Relaxed structures: R-3m SmSI(0001) on P42/mnm SnO2(100)

4 cells of SmSI(0001) on 5 of SnO2(100), with [1-210] along [010]; the film is strained by +4.3% and +1.5% in the plane and −2.0% along its normal. The learned potential PET-MAD placed the film on the substrate, for up to three pairs of terminations. DFT then relaxed up to 6 Å on each side of the interface, with the rest of the substrate held and the rest of the film rigid, and the same atoms of each slab alone.

The strained slab of R-3m SmSI(0001) alone (16 I, 16 S and 16 Sm atoms), relaxed in r2SCAN+rVV10:
48
Lattice="0 4.7519 0 -16.0241 0 0 0 0 32" pbc="T T F"
I -14.175 0.026 6.982
I -6.163 0.026 6.982
I -10.169 2.401 6.982
I -2.157 2.401 6.982
Sm -8.822 0.025 8.923
Sm -0.81 0.025 8.923
Sm -12.828 2.401 8.923
Sm -4.816 2.401 8.923
S -11.517 0.025 9.611
S -3.505 0.025 9.611
S -15.523 2.401 9.611
S -7.511 2.401 9.611
S -8.779 0.025 11.684
S -0.767 0.025 11.684
S -12.785 2.401 11.684
S -4.773 2.401 11.684
Sm -11.467 0.025 12.387
Sm -3.455 0.025 12.387
Sm -15.473 2.401 12.387
Sm -7.461 2.401 12.387
I -14.124 0.027 14.344
I -6.112 0.027 14.344
I -10.118 2.403 14.344
I -2.106 2.403 14.344
I -8.825 0.026 17.657
I -0.813 0.026 17.657
I -12.831 2.402 17.657
I -4.819 2.402 17.657
Sm -11.48 0.026 19.616
Sm -3.468 0.026 19.616
Sm -15.486 2.402 19.616
Sm -7.474 2.402 19.616
S -14.169 0.026 20.317
S -6.157 0.026 20.317
S -10.163 2.402 20.317
S -2.151 2.402 20.317
S -11.432 0.024 22.333
S -3.421 0.024 22.333
S -15.438 2.4 22.333
S -7.426 2.4 22.333
Sm -14.124 0.021 22.993
Sm -6.112 0.021 22.993
Sm -10.118 2.397 22.993
Sm -2.106 2.397 22.993
I -8.764 0.025 24.873
I -0.751 0.025 24.873
I -12.77 2.401 24.873
I -4.757 2.401 24.873
